Relaxed structures from a DFT study of these cases:
- HfCl4 adsorbed on a full inhibitor layer of aniline (bound by aniline → C6H6N* + H*; 2.7 per nm²) on bare NiSi(010), in the setting Pnma, whose b is the shortest axis
- the reaction [C6H5N]H* + HfCl4 → [C6H5N]HfCl3* + HCl at a full inhibitor layer of aniline (bound by aniline → C6H6N* + H*; 2.7 per nm²) on bare NiSi(010), in the setting Pnma, whose b is the shortest axis
- HfCl4 adsorbed on a full inhibitor layer of aniline (bound by aniline → C6H6N* + H*; 2.7 per nm²), less one molecule per cell, on bare NiSi(010), in the setting Pnma, whose b is the shortest axis
- the reaction HfCl4 → HfCl3* + Cl* at a full inhibitor layer of aniline (bound by aniline → C6H6N* + H*; 2.7 per nm²), less one molecule per cell, on bare NiSi(010), in the setting Pnma, whose b is the shortest axis

They can include metastable forms and reference structures, such as a clean host or a free molecule. Learned potentials proposed many of the starting structures, and made any amorphous part.

A slab (C18Cl4H21HfN3Ni40Si40), relaxed in r2SCAN+rVV10 with the first 32 atoms held:
127
Lattice="10.1792 0 0 0 11.0949 0 0 0 25" pbc="T T F"
Si 4.181 0.468 6
Si 9.271 0.468 6
Si 1.636 2.305 6
Si 6.726 2.305 6
Ni 5.048 3.819 6
Ni 10.138 3.819 6
Ni 2.503 4.502 6
Ni 7.593 4.502 6
Si 4.181 6.016 6
Si 9.271 6.016 6
Si 1.636 7.853 6
Si 6.726 7.853 6
Ni 5.048 9.367 6
Ni 10.138 9.367 6
Ni 2.503 10.049 6
Ni 7.593 10.049 6
Ni 2.586 1.045 7.674
Ni 7.676 1.045 7.674
Ni 0.041 1.728 7.674
Ni 5.131 1.728 7.674
Si 3.453 3.242 7.674
Si 8.543 3.242 7.674
Si 0.908 5.079 7.674
Si 5.998 5.079 7.674
Ni 2.586 6.593 7.674
Ni 7.676 6.593 7.674
Ni 0.041 7.276 7.674
Ni 5.131 7.276 7.674
Si 3.453 8.79 7.674
Si 8.543 8.79 7.674
Si 0.908 10.626 7.674
Si 5.998 10.626 7.674
Si 4.178 0.429 9.31
Si 9.242 0.424 9.312
Si 6.745 2.33 9.318
Si 1.63 2.357 9.291
Ni 5.048 3.844 9.345
Ni 10.113 3.834 9.339
Ni 2.506 4.53 9.338
Si 1.647 7.867 9.327
Ni 5.04 9.333 9.314
Ni 10.129 9.342 9.336
Ni 2.484 10.041 9.34
Ni 7.57 4.521 9.384
Si 4.205 6.027 9.35
Si 9.244 6.034 9.359
Si 6.735 7.799 9.39
Ni 7.573 10.014 9.373
Ni 2.551 1.063 10.898
Ni 0.044 1.69 10.918
Ni 5.158 1.747 10.92
Ni 7.649 1.049 11.028
Si 3.455 3.207 10.997
Si 8.521 3.168 10.994
Si 0.917 5.116 10.996
Ni 2.602 6.63 10.982
Ni 0.087 7.258 11.03
Si 8.571 8.724 11.029
Si 0.889 10.616 11.023
Si 5.956 10.617 10.992
Si 5.988 5.109 11.111
Ni 5.128 7.285 11.056
Si 3.501 8.855 11.084
Ni 7.723 6.605 11.168
Si 4.161 0.51 12.443
Ni 10.116 3.749 12.411
Ni 7.531 10.024 12.431
Si 9.266 0.402 12.527
Ni 2.418 4.408 12.472
Ni 7.606 4.434 12.51
Ni 4.967 3.799 12.623
Si 4.084 5.918 12.602
Si 1.702 8.023 12.563
Ni 10.057 9.383 12.611
Ni 2.454 10.187 12.578
Si 1.631 2.259 12.679
Si 6.673 2.294 12.685
Si 9.432 5.897 12.748
Si 6.634 7.907 12.712
Ni 5.002 9.519 12.71
H 2.239 7.609 13.889
H 9.361 0.906 13.983
H 4.154 6.412 14.01
H 8.436 8.488 14.34
C 6.386 1.624 14.449
C 0.079 6.431 14.42
H 7.439 10.838 14.408
H 1.222 4.609 14.459
C 6.486 7.301 14.522
N 9.412 8.735 14.5
H 7.767 5.561 14.567
N 4.959 3.599 14.669
H 3.784 8.71 14.708
N 4.756 9.023 14.654
C 1.054 5.567 14.949
Cl 2.104 10.653 14.935
C 6.857 0.44 15.021
H 3.99 3.611 14.987
H 5.376 4.469 15.007
C 7.1 6.204 15.14
C 10.14 7.662 15.09
H 9.418 9.539 15.128
H 4.789 9.9 15.176
Hf 0.693 1.581 15.273
C 5.62 2.456 15.272
Cl 9.177 3.234 15.344
C 5.577 8.023 15.304
C 1.844 5.886 16.044
C 6.593 0.1 16.34
C 0.671 7.951 16.252
H 2.61 5.198 16.376
C 6.88 5.884 16.475
C 5.423 2.176 16.618
C 5.354 7.729 16.644
Cl 2.23 2.644 16.68
C 1.627 7.072 16.726
H 0.51 8.903 16.74
H 6.964 10.26 16.743
Cl 9.747 0.197 16.877
H 7.39 5.031 16.909
C 5.904 0.99 17.156
H 4.87 2.871 17.235
C 6.019 6.664 17.239
H 4.64 8.322 17.205
H 2.196 7.316 17.615
H 5.736 0.76 18.201
H 5.85 6.434 18.285

A slab (C18H21N3Ni40Si40), relaxed in r2SCAN+rVV10 with the first 32 atoms held:
122
Lattice="10.1792 0 0 0 11.0949 0 0 0 25" pbc="T T F"
Si 4.181 0.468 6
Si 9.271 0.468 6
Si 1.636 2.305 6
Si 6.726 2.305 6
Ni 5.048 3.819 6
Ni 10.138 3.819 6
Ni 2.503 4.502 6
Ni 7.593 4.502 6
Si 4.181 6.016 6
Si 9.271 6.016 6
Si 1.636 7.853 6
Si 6.726 7.853 6
Ni 5.048 9.367 6
Ni 10.138 9.367 6
Ni 2.503 10.049 6
Ni 7.593 10.049 6
Ni 2.586 1.045 7.674
Ni 7.676 1.045 7.674
Ni 0.041 1.728 7.674
Ni 5.131 1.728 7.674
Si 3.453 3.242 7.674
Si 8.543 3.242 7.674
Si 0.908 5.079 7.674
Si 5.998 5.079 7.674
Ni 2.586 6.593 7.674
Ni 7.676 6.593 7.674
Ni 0.041 7.276 7.674
Ni 5.131 7.276 7.674
Si 3.453 8.79 7.674
Si 8.543 8.79 7.674
Si 0.908 10.626 7.674
Si 5.998 10.626 7.674
Si 1.602 2.411 9.246
Si 4.231 0.395 9.29
Si 9.218 0.411 9.295
Si 6.743 2.313 9.327
Ni 5.062 3.835 9.323
Ni 2.509 4.553 9.341
Si 1.635 7.851 9.334
Ni 5.053 9.319 9.313
Ni 10.113 9.325 9.319
Ni 10.093 3.861 9.372
Ni 7.571 4.519 9.388
Si 4.214 6.036 9.35
Si 9.231 6.065 9.378
Si 6.745 7.797 9.394
Ni 2.492 10.009 9.36
Ni 7.561 10.005 9.394
Ni 2.555 1.029 10.697
Ni 0.029 1.678 10.88
Si 3.504 3.174 10.912
Ni 5.17 1.716 10.953
Si 8.506 3.153 10.996
Si 0.905 5.181 10.998
Ni 2.616 6.641 11.003
Si 0.811 10.634 10.96
Si 5.925 10.625 11.028
Ni 7.654 1.044 11.05
Si 5.984 5.098 11.098
Ni 0.074 7.283 11.079
Ni 5.149 7.274 11.074
Si 8.569 8.742 11.063
Si 3.544 8.821 11.073
Ni 7.694 6.619 11.191
Ni 10.166 3.724 12.329
Ni 2.461 4.391 12.364
Ni 7.539 10.058 12.446
Ni 2.422 10.195 12.379
Si 4.014 0.612 12.518
Si 1.724 2.241 12.464
Ni 7.587 4.414 12.507
Si 9.283 0.462 12.61
Ni 4.974 3.772 12.589
Si 4.1 5.901 12.608
Si 1.702 8.04 12.61
Ni 10.091 9.425 12.629
Si 6.699 2.294 12.725
Si 9.367 5.862 12.735
Si 6.609 7.974 12.748
Ni 4.953 9.58 12.734
H 9.44 1.133 13.946
H 2.085 7.49 13.945
H 4.122 6.381 14.023
H 8.525 8.604 14.317
C 6.401 1.662 14.517
H 7.546 5.536 14.535
C 9.944 6.281 14.522
C 6.38 7.349 14.548
N 9.518 8.704 14.538
N 4.747 3.463 14.603
H 7.706 11.049 14.606
H 3.742 3.378 14.749
N 4.736 9.163 14.706
H 0.213 4.199 14.781
H 3.735 9.028 14.846
H 5.027 4.351 15.026
C 6.888 6.176 15.12
C 6.982 0.557 15.152
C 5.434 2.362 15.248
C 0.284 5.187 15.233
C 10.023 7.528 15.166
H 9.608 9.503 15.156
H 4.979 10.046 15.158
C 5.456 8.065 15.322
C 6.634 0.175 16.443
C 6.547 5.766 16.404
C 0.467 7.669 16.405
C 5.072 1.994 16.54
C 0.904 5.315 16.468
C 5.112 7.676 16.612
H 6.97 4.849 16.802
H 0.526 8.655 16.857
H 7.096 10.397 16.892
H 1.299 4.438 16.968
C 5.676 0.9 17.146
H 4.307 2.561 17.061
C 1.011 6.571 17.053
C 5.666 6.528 17.164
H 4.379 8.255 17.164
H 1.498 6.695 18.013
H 5.396 0.61 18.152
H 5.394 6.219 18.167

A slab (C18Cl3H20HfN3Ni40Si40), relaxed in r2SCAN+rVV10 with the first 32 atoms held:
125
Lattice="10.1792 0 0 0 11.0949 0 0 0 25" pbc="T T F"
Si 4.181 0.468 6
Si 9.271 0.468 6
Si 1.636 2.305 6
Si 6.726 2.305 6
Ni 5.048 3.819 6
Ni 10.138 3.819 6
Ni 2.503 4.502 6
Ni 7.593 4.502 6
Si 4.181 6.016 6
Si 9.271 6.016 6
Si 1.636 7.853 6
Si 6.726 7.853 6
Ni 5.048 9.367 6
Ni 10.138 9.367 6
Ni 2.503 10.049 6
Ni 7.593 10.049 6
Ni 2.586 1.045 7.674
Ni 7.676 1.045 7.674
Ni 0.041 1.728 7.674
Ni 5.131 1.728 7.674
Si 3.453 3.242 7.674
Si 8.543 3.242 7.674
Si 0.908 5.079 7.674
Si 5.998 5.079 7.674
Ni 2.586 6.593 7.674
Ni 7.676 6.593 7.674
Ni 0.041 7.276 7.674
Ni 5.131 7.276 7.674
Si 3.453 8.79 7.674
Si 8.543 8.79 7.674
Si 0.908 10.626 7.674
Si 5.998 10.626 7.674
Si 4.194 0.437 9.328
Si 9.23 0.447 9.32
Si 1.618 2.346 9.307
Si 6.725 2.29 9.335
Ni 5.055 3.819 9.32
Si 4.214 6.017 9.338
Si 1.637 7.875 9.317
Ni 5.047 9.333 9.301
Ni 10.12 9.353 9.327
Ni 10.105 3.834 9.378
Ni 2.508 4.52 9.361
Ni 7.569 4.507 9.37
Si 9.234 6.054 9.358
Si 6.743 7.821 9.364
Ni 2.493 10.044 9.409
Ni 7.572 10.027 9.389
Ni 2.548 1.06 10.941
Si 0.888 5.224 10.944
Ni 0.012 1.682 10.985
Ni 5.162 1.702 11.006
Si 3.526 3.194 10.97
Si 8.468 3.153 10.987
Ni 2.621 6.646 10.962
Ni 5.173 7.276 11.036
Si 8.558 8.746 11.042
Si 0.833 10.631 10.998
Si 5.957 10.573 11.018
Ni 7.624 1.039 11.085
Si 5.983 5.102 11.063
Ni 7.706 6.609 11.122
Ni 0.076 7.331 11.057
Si 3.545 8.78 11.063
Ni 10.087 3.838 12.298
Ni 2.444 4.498 12.318
Ni 2.419 10.102 12.437
Si 4.128 0.387 12.471
Si 1.61 2.439 12.481
Ni 7.585 4.449 12.489
Ni 7.537 9.997 12.483
Si 9.218 0.403 12.585
Ni 4.968 3.853 12.601
Si 4.115 5.971 12.59
Si 1.701 7.963 12.623
Si 9.362 5.962 12.713
Si 6.681 7.858 12.733
Ni 5.015 9.442 12.731
Ni 10.118 9.407 12.701
Si 6.66 2.34 12.753
H 9.512 0.987 14.003
H 4.087 6.467 13.999
H 1.986 7.372 13.962
H 7.54 5.302 14.449
C 6.298 1.694 14.521
C 9.827 6.293 14.541
C 6.48 7.186 14.506
H 8.622 8.895 14.537
N 4.734 3.57 14.608
H 7.536 11.037 14.62
Cl 1.815 1.819 14.682
H 10.085 4.165 14.711
N 9.629 8.784 14.679
N 4.887 9.015 14.683
H 3.746 3.626 14.85
H 3.894 8.826 14.826
Hf 0.555 10.567 14.924
H 5.166 4.42 14.981
C 6.801 0.552 15.145
C 6.957 5.995 15.061
C 5.324 2.41 15.233
C 10.111 5.111 15.248
H 5.051 9.897 15.17
C 9.86 7.495 15.274
C 5.633 7.948 15.311
Cl 2.335 9.766 16.251
C 6.368 0.136 16.398
C 6.7 5.635 16.378
C 4.871 2.004 16.482
C 0.207 5.092 16.606
C 10.099 7.47 16.649
C 5.376 7.622 16.64
Cl 9.592 0.415 16.773
H 7.104 4.708 16.77
H 6.798 10.342 16.846
H 4.097 2.578 16.981
C 5.393 0.861 17.071
H 0.409 4.148 17.1
C 5.933 6.473 17.184
H 4.71 8.247 17.225
H 10.069 8.406 17.196
C 0.181 6.284 17.316
H 5.038 0.539 18.043
H 5.74 6.212 18.218
H 0.36 6.297 18.385

A slab (C12Cl4H14HfN2Ni40Si40), relaxed in r2SCAN+rVV10 with the first 32 atoms held:
113
Lattice="10.1792 0 0 0 11.0949 0 0 0 25" pbc="T T F"
Si 4.181 0.468 6
Si 9.271 0.468 6
Si 1.636 2.305 6
Si 6.726 2.305 6
Ni 5.048 3.819 6
Ni 10.138 3.819 6
Ni 2.503 4.502 6
Ni 7.593 4.502 6
Si 4.181 6.016 6
Si 9.271 6.016 6
Si 1.636 7.853 6
Si 6.726 7.853 6
Ni 5.048 9.367 6
Ni 10.138 9.367 6
Ni 2.503 10.049 6
Ni 7.593 10.049 6
Ni 2.586 1.045 7.674
Ni 7.676 1.045 7.674
Ni 0.041 1.728 7.674
Ni 5.131 1.728 7.674
Si 3.453 3.242 7.674
Si 8.543 3.242 7.674
Si 0.908 5.079 7.674
Si 5.998 5.079 7.674
Ni 2.586 6.593 7.674
Ni 7.676 6.593 7.674
Ni 0.041 7.276 7.674
Ni 5.131 7.276 7.674
Si 3.453 8.79 7.674
Si 8.543 8.79 7.674
Si 0.908 10.626 7.674
Si 5.998 10.626 7.674
Si 9.223 0.335 9.235
Si 1.65 2.44 9.229
Si 4.221 0.362 9.264
Si 6.729 2.377 9.263
Ni 5.037 3.866 9.338
Si 1.629 7.837 9.346
Ni 5.058 9.307 9.337
Ni 10.101 9.299 9.337
Ni 2.489 10.001 9.35
Ni 10.107 3.889 9.363
Ni 2.499 4.569 9.351
Ni 7.567 4.559 9.375
Si 4.202 6.045 9.359
Si 9.243 6.086 9.394
Si 6.757 7.779 9.423
Ni 7.547 9.971 9.381
Ni 2.589 1.064 10.707
Ni 0.036 1.697 10.673
Ni 5.167 1.726 10.828
Ni 7.665 1.025 10.869
Si 8.499 3.167 10.927
Si 0.861 10.635 10.942
Si 3.48 3.184 10.95
Ni 2.591 6.643 11.028
Si 5.97 10.622 11.05
Si 0.912 5.122 11.078
Ni 0.058 7.285 11.116
Ni 5.127 7.254 11.082
Si 3.546 8.875 11.11
Si 5.983 5.06 11.168
Ni 7.696 6.634 11.237
Si 8.535 8.812 11.193
Ni 10.119 3.569 12.381
Ni 2.47 10.369 12.446
Si 9.377 0.616 12.497
Si 1.635 2.018 12.54
Ni 2.399 4.256 12.5
Ni 7.618 4.378 12.516
Si 4.223 0.723 12.63
Si 6.81 2.233 12.606
Ni 4.96 3.635 12.647
Si 4.059 5.811 12.602
Si 1.713 8.157 12.578
Ni 10.114 9.539 12.707
Ni 4.967 9.606 12.747
Ni 7.561 10.2 12.663
Si 9.383 5.813 12.771
Si 6.588 7.982 12.77
H 2.167 7.584 13.881
H 4.149 6.348 13.985
H 8.591 8.476 14.379
C 10.125 6.26 14.482
H 3.657 8.559 14.538
N 9.581 8.666 14.532
C 6.402 7.399 14.579
N 4.569 9.017 14.619
H 0.513 4.198 14.719
H 7.732 5.704 14.714
Cl 4.554 3.697 15.05
Hf 5.934 1.722 15.111
C 0.593 5.199 15.139
C 0.025 7.516 15.11
Cl 7.284 10.722 15.061
H 9.605 9.442 15.188
H 4.409 9.852 15.19
C 7.067 6.37 15.254
C 5.451 8.111 15.32
Cl 7.653 2.747 16.323
C 1.333 5.372 16.3
C 0.752 7.698 16.283
Cl 4.309 0.585 16.474
C 6.896 6.155 16.616
C 5.26 7.906 16.678
H 0.799 8.687 16.728
H 1.833 4.524 16.751
C 1.423 6.636 16.871
H 7.447 5.361 17.101
H 4.52 8.497 17.206
C 6.01 6.943 17.338
H 1.995 6.792 17.777
H 5.881 6.787 18.402

A slab (C12Cl4H14HfN2Ni40Si40), relaxed in r2SCAN+rVV10 with the first 32 atoms held:
113
Lattice="10.1792 0 0 0 11.0949 0 0 0 25" pbc="T T F"
Si 4.181 0.468 6
Si 9.271 0.468 6
Si 1.636 2.305 6
Si 6.726 2.305 6
Ni 5.048 3.819 6
Ni 10.138 3.819 6
Ni 2.503 4.502 6
Ni 7.593 4.502 6
Si 4.181 6.016 6
Si 9.271 6.016 6
Si 1.636 7.853 6
Si 6.726 7.853 6
Ni 5.048 9.367 6
Ni 10.138 9.367 6
Ni 2.503 10.049 6
Ni 7.593 10.049 6
Ni 2.586 1.045 7.674
Ni 7.676 1.045 7.674
Ni 0.041 1.728 7.674
Ni 5.131 1.728 7.674
Si 3.453 3.242 7.674
Si 8.543 3.242 7.674
Si 0.908 5.079 7.674
Si 5.998 5.079 7.674
Ni 2.586 6.593 7.674
Ni 7.676 6.593 7.674
Ni 0.041 7.276 7.674
Ni 5.131 7.276 7.674
Si 3.453 8.79 7.674
Si 8.543 8.79 7.674
Si 0.908 10.626 7.674
Si 5.998 10.626 7.674
Si 9.224 0.326 9.227
Si 1.649 2.451 9.218
Si 4.222 0.356 9.258
Si 6.729 2.387 9.255
Ni 5.033 3.873 9.342
Si 1.629 7.832 9.348
Ni 5.056 9.302 9.339
Ni 10.101 9.293 9.34
Ni 10.106 3.896 9.361
Ni 2.497 4.574 9.354
Ni 7.565 4.565 9.382
Si 4.2 6.051 9.363
Si 9.243 6.091 9.397
Si 6.754 7.771 9.428
Ni 2.487 9.996 9.35
Ni 7.545 9.963 9.384
Ni 2.587 1.065 10.681
Ni 0.039 1.696 10.655
Ni 7.668 1.023 10.848
Ni 5.166 1.727 10.811
Si 3.476 3.179 10.948
Si 8.506 3.163 10.922
Si 0.858 10.639 10.938
Ni 2.587 6.646 11.037
Si 5.971 10.621 11.047
Si 0.912 5.112 11.091
Ni 0.057 7.283 11.123
Ni 5.119 7.251 11.095
Si 3.549 8.889 11.122
Si 5.975 5.053 11.183
Si 8.532 8.815 11.205
Ni 7.689 6.636 11.25
Ni 10.12 3.539 12.395
Si 9.387 0.641 12.498
Si 1.641 1.976 12.549
Ni 2.393 4.227 12.513
Ni 7.618 4.364 12.516
Ni 2.462 10.405 12.454
Si 4.219 0.752 12.62
Si 6.819 2.214 12.591
Si 4.047 5.788 12.611
Si 1.718 8.175 12.58
Ni 4.951 3.594 12.658
Ni 10.114 9.549 12.708
Ni 7.565 10.228 12.666
Si 9.38 5.8 12.775
Si 6.579 8.001 12.777
Ni 4.965 9.632 12.759
H 2.185 7.605 13.88
H 4.162 6.334 13.99
H 8.599 8.459 14.374
C 10.145 6.253 14.474
N 9.588 8.658 14.531
C 6.4 7.424 14.589
H 3.657 8.596 14.553
N 4.572 9.049 14.635
H 0.556 4.196 14.703
H 7.739 5.737 14.723
Hf 6.015 1.74 15.125
Cl 4.633 3.715 15.07
C 0.634 5.199 15.12
C 0.042 7.509 15.103
Cl 7.324 10.725 15.098
H 9.602 9.429 15.193
H 4.42 9.884 15.207
C 7.072 6.4 15.264
C 5.451 8.137 15.332
Cl 7.756 2.778 16.29
C 1.388 5.377 16.271
C 0.781 7.696 16.268
Cl 4.374 0.631 16.492
C 6.902 6.183 16.626
H 1.904 4.533 16.713
C 5.262 7.929 16.69
H 0.824 8.685 16.714
C 1.47 6.64 16.845
H 7.457 5.391 17.11
H 4.523 8.52 17.22
C 6.016 6.968 17.349
H 2.052 6.799 17.744
H 5.886 6.812 18.413

A slab (C12H14N2Ni40Si40), relaxed in r2SCAN+rVV10 with the first 32 atoms held:
108
Lattice="10.1792 0 0 0 11.0949 0 0 0 25" pbc="T T F"
Si 4.181 0.468 6
Si 9.271 0.468 6
Si 1.636 2.305 6
Si 6.726 2.305 6
Ni 5.048 3.819 6
Ni 10.138 3.819 6
Ni 2.503 4.502 6
Ni 7.593 4.502 6
Si 4.181 6.016 6
Si 9.271 6.016 6
Si 1.636 7.853 6
Si 6.726 7.853 6
Ni 5.048 9.367 6
Ni 10.138 9.367 6
Ni 2.503 10.049 6
Ni 7.593 10.049 6
Ni 2.586 1.045 7.674
Ni 7.676 1.045 7.674
Ni 0.041 1.728 7.674
Ni 5.131 1.728 7.674
Si 3.453 3.242 7.674
Si 8.543 3.242 7.674
Si 0.908 5.079 7.674
Si 5.998 5.079 7.674
Ni 2.586 6.593 7.674
Ni 7.676 6.593 7.674
Ni 0.041 7.276 7.674
Ni 5.131 7.276 7.674
Si 3.453 8.79 7.674
Si 8.543 8.79 7.674
Si 0.908 10.626 7.674
Si 5.998 10.626 7.674
Si 4.176 0.267 9.171
Si 9.253 0.269 9.188
Si 1.619 2.497 9.176
Si 6.734 2.494 9.179
Ni 5.038 9.25 9.34
Ni 5.018 3.933 9.369
Ni 10.096 3.933 9.38
Ni 2.485 4.607 9.362
Ni 7.571 4.621 9.393
Si 4.183 6.107 9.398
Si 9.259 6.131 9.429
Si 6.738 7.728 9.45
Si 1.639 7.767 9.398
Ni 10.12 9.258 9.351
Ni 2.463 9.935 9.379
Ni 7.547 9.919 9.407
Ni 2.556 1.058 10.55
Ni 5.13 1.705 10.544
Ni 7.65 1.058 10.609
Ni 0.024 1.684 10.598
Si 3.426 3.141 10.877
Si 8.504 3.152 10.892
Si 0.835 10.656 10.948
Si 5.911 10.687 10.937
Ni 2.601 6.635 11.149
Si 0.932 5.075 11.18
Si 6.008 5.05 11.22
Ni 5.114 7.226 11.182
Ni 0.072 7.268 11.188
Si 8.572 8.816 11.219
Si 3.583 8.909 11.203
Ni 7.677 6.648 11.314
Ni 10.11 3.422 12.42
Ni 7.552 10.428 12.443
Ni 2.482 10.535 12.448
Si 9.333 0.794 12.53
Si 4.224 0.971 12.504
Si 1.664 1.866 12.518
Ni 5.016 3.36 12.457
Si 6.871 1.982 12.568
Ni 2.422 4.095 12.552
Ni 7.59 4.217 12.566
Si 1.732 8.264 12.648
Si 4.096 5.61 12.696
Ni 10.096 9.635 12.723
Si 9.327 5.731 12.785
Si 6.565 8.206 12.756
Ni 4.983 9.861 12.764
H 2.201 7.732 13.968
H 4.296 6.129 14.081
H 8.51 8.5 14.269
C 10.04 6.261 14.493
N 9.48 8.686 14.52
H 7.515 5.816 14.585
C 6.353 7.627 14.573
H 0.501 4.227 14.74
N 4.789 9.514 14.744
H 3.793 9.504 14.956
C 10.081 7.529 15.111
H 5.163 10.375 15.14
C 0.531 5.227 15.17
C 6.85 6.454 15.156
H 9.455 9.443 15.195
C 5.428 8.353 15.337
C 1.241 5.422 16.346
C 0.591 7.724 16.308
C 6.473 6.038 16.425
C 5.034 7.945 16.605
H 0.605 8.717 16.747
H 1.76 4.59 16.808
H 6.878 5.116 16.825
C 1.271 6.685 16.921
H 4.295 8.527 17.146
C 5.563 6.787 17.159
H 1.812 6.861 17.843
H 5.25 6.465 18.145

A slab (C12Cl4H14HfN2Ni40Si40), relaxed in r2SCAN+rVV10 with the first 32 atoms held:
113
Lattice="10.1792 0 0 0 11.0949 0 0 0 25" pbc="T T F"
Si 4.181 0.468 6
Si 9.271 0.468 6
Si 1.636 2.305 6
Si 6.726 2.305 6
Ni 5.048 3.819 6
Ni 10.138 3.819 6
Ni 2.503 4.502 6
Ni 7.593 4.502 6
Si 4.181 6.016 6
Si 9.271 6.016 6
Si 1.636 7.853 6
Si 6.726 7.853 6
Ni 5.048 9.367 6
Ni 10.138 9.367 6
Ni 2.503 10.049 6
Ni 7.593 10.049 6
Ni 2.586 1.045 7.674
Ni 7.676 1.045 7.674
Ni 0.041 1.728 7.674
Ni 5.131 1.728 7.674
Si 3.453 3.242 7.674
Si 8.543 3.242 7.674
Si 0.908 5.079 7.674
Si 5.998 5.079 7.674
Ni 2.586 6.593 7.674
Ni 7.676 6.593 7.674
Ni 0.041 7.276 7.674
Ni 5.131 7.276 7.674
Si 3.453 8.79 7.674
Si 8.543 8.79 7.674
Si 0.908 10.626 7.674
Si 5.998 10.626 7.674
Si 4.157 0.412 9.297
Si 9.27 0.362 9.261
Si 1.673 2.341 9.3
Si 6.694 2.366 9.283
Ni 10.141 3.846 9.33
Ni 2.502 4.525 9.35
Ni 7.575 4.554 9.35
Si 1.65 7.849 9.346
Ni 5.018 9.325 9.332
Ni 10.138 9.32 9.33
Ni 5.023 3.864 9.378
Si 4.19 6.054 9.362
Si 9.266 6.054 9.354
Si 6.727 7.819 9.382
Ni 2.479 10.022 9.379
Ni 7.563 9.999 9.368
Ni 7.665 1.024 10.828
Ni 0.053 1.686 10.8
Ni 5.12 1.692 10.921
Si 8.551 3.167 10.866
Ni 2.574 1.029 10.982
Si 3.414 3.155 10.988
Si 0.91 5.149 11.011
Ni 2.6 6.628 11.016
Si 0.88 10.609 11.05
Si 5.925 10.631 10.979
Si 5.992 5.194 11.072
Ni 7.731 6.634 11.129
Ni 0.076 7.28 11.073
Ni 5.113 7.305 11.085
Si 8.606 8.78 11.07
Si 3.461 8.843 11.161
Si 6.807 2.357 12.438
Ni 10.073 3.745 12.355
Ni 5.027 3.762 12.396
Ni 7.62 4.438 12.414
Ni 7.547 10.127 12.395
Ni 2.396 4.371 12.457
Si 4.181 0.502 12.62
Si 9.24 0.578 12.567
Si 1.632 7.981 12.637
Si 1.523 2.227 12.655
Si 4.095 5.856 12.653
Si 9.353 5.911 12.748
Si 6.662 7.921 12.692
Ni 5.019 9.511 12.692
Ni 10.082 9.505 12.731
Ni 2.422 10.164 12.708
H 4.108 6.419 14.031
H 1.927 7.37 13.959
H 8.403 8.576 14.169
H 7.323 5.319 14.397
Cl 4.531 1.442 14.522
C 6.458 7.296 14.481
N 9.355 8.72 14.516
C 9.764 6.299 14.569
N 5.295 9.413 14.742
Hf 0.756 0.778 14.806
H 10.104 4.205 14.91
H 6.04 10.098 14.865
C 6.736 6.025 14.987
C 9.763 7.544 15.214
H 9.259 9.484 15.183
H 4.488 9.788 15.236
Cl 2.172 10.017 15.234
C 5.674 8.134 15.284
C 10.103 5.193 15.362
Cl 8.892 0.507 16.036
C 6.24 5.592 16.21
Cl 1.69 2.316 16.293
C 5.174 7.725 16.512
H 6.454 4.586 16.55
C 10.11 7.679 16.553
C 0.251 5.312 16.705
C 5.455 6.445 16.975
H 10.093 8.664 17.008
H 4.548 8.397 17.09
H 0.493 4.427 17.277
C 0.268 6.564 17.303
H 5.05 6.113 17.923
H 0.525 6.672 18.35
